Relaxed structures: Fm-3m Au(100) on P63/mmc MnBi(10-10)

6 cells of Au(100) on 2 of MnBi(10-10), with [011] along [0001]; the film is strained by +3.1% and −1.9% in the plane and −1.3% along its normal. The learned potential PET-MAD placed the film on the substrate, for up to three pairs of terminations. DFT then relaxed up to 6 Å on each side of the interface, with the rest of the substrate held and the rest of the film rigid, and the same atoms of each slab alone.

The interface (Au36Bi16Mn16), relaxed in r2SCAN+rVV10:
68
Lattice="0 5.9977 0 -8.56 0 0 0 0 40.32" pbc="T T F"
Bi -4.28 1.499 7.235
Bi 0 1.499 7.235
Mn -6.42 0 8.471
Mn -2.14 0 8.471
Mn -6.42 2.999 8.471
Mn -2.14 2.999 8.471
Bi -4.28 4.498 9.707
Bi 0 4.498 9.707
Bi -6.42 1.499 10.942
Bi -2.14 1.499 10.942
Mn -4.28 0 12.178
Mn 0 0 12.178
Mn -4.28 2.999 12.178
Mn 0 2.999 12.178
Bi -6.42 4.498 13.413
Bi -2.14 4.498 13.413
Bi -4.28 1.499 14.649
Bi 0 1.499 14.649
Mn -6.421 2.981 15.927
Mn -2.14 2.991 15.901
Mn -6.421 5.982 15.884
Mn -2.14 5.966 15.86
Bi -4.28 4.518 17.179
Bi -0.001 4.516 17.182
Bi -2.141 1.398 18.331
Bi -6.422 1.44 18.392
Mn -4.194 2.969 19.559
Mn -0.087 2.968 19.566
Mn -8.526 0.039 19.843
Mn -4.316 0.039 19.84
Bi -6.418 4.21 20.872
Bi -2.141 4.473 20.878
Au -2.123 1.762 21.58
Au -7.878 1.864 21.853
Au -4.931 1.865 21.852
Au -3.567 5.761 23.024
Au -0.68 5.758 23.018
Au -6.403 5.792 23.117
Au -2.121 1.403 24.849
Au -2.121 4.214 24.843
Au -7.842 1.407 24.851
Au -4.962 1.409 24.851
Au -7.845 4.198 24.868
Au -4.959 4.198 24.87
Au -6.401 2.803 26.902
Au -3.542 2.8 26.906
Au -0.7 2.799 26.906
Au -6.401 5.802 26.88
Au -3.546 5.8 26.879
Au -0.695 5.8 26.879
Au -7.828 1.3 28.906
Au -4.975 1.3 28.906
Au -2.121 1.3 28.906
Au -7.828 4.299 28.906
Au -4.975 4.299 28.906
Au -2.121 4.299 28.906
Au -6.404 2.793 30.949
Au -3.551 2.793 30.949
Au -0.698 2.793 30.949
Au -6.404 5.792 30.949
Au -3.551 5.792 30.949
Au -0.698 5.792 30.949
Au -7.829 1.295 32.961
Au -4.975 1.295 32.961
Au -2.122 1.295 32.961
Au -7.829 4.294 32.961
Au -4.975 4.294 32.961
Au -2.122 4.294 32.961

The strained slab of Fm-3m Au(100) alone (Au36), relaxed in r2SCAN+rVV10:
36
Lattice="0 5.9977 0 -8.56 0 0 0 0 24" pbc="T T F"
Au -6.403 2.785 6.97
Au -3.549 2.785 6.97
Au -0.696 2.785 6.97
Au -6.403 5.784 6.97
Au -3.549 5.784 6.97
Au -0.696 5.784 6.97
Au -7.83 1.286 8.959
Au -4.977 1.286 8.959
Au -2.124 1.286 8.959
Au -7.83 4.285 8.959
Au -4.977 4.285 8.959
Au -2.124 4.285 8.959
Au -6.404 2.786 10.985
Au -3.551 2.786 10.985
Au -0.697 2.786 10.985
Au -6.404 5.785 10.985
Au -3.551 5.785 10.985
Au -0.697 5.785 10.985
Au -7.83 1.287 13.015
Au -4.977 1.287 13.015
Au -2.123 1.287 13.015
Au -7.83 4.286 13.015
Au -4.977 4.286 13.015
Au -2.123 4.286 13.015
Au -6.406 2.779 15.058
Au -3.553 2.779 15.058
Au -0.7 2.779 15.058
Au -6.406 5.778 15.058
Au -3.553 5.778 15.058
Au -0.7 5.778 15.058
Au -7.831 1.281 17.07
Au -4.977 1.281 17.07
Au -2.124 1.281 17.07
Au -7.831 4.28 17.07
Au -4.977 4.28 17.07
Au -2.124 4.28 17.07
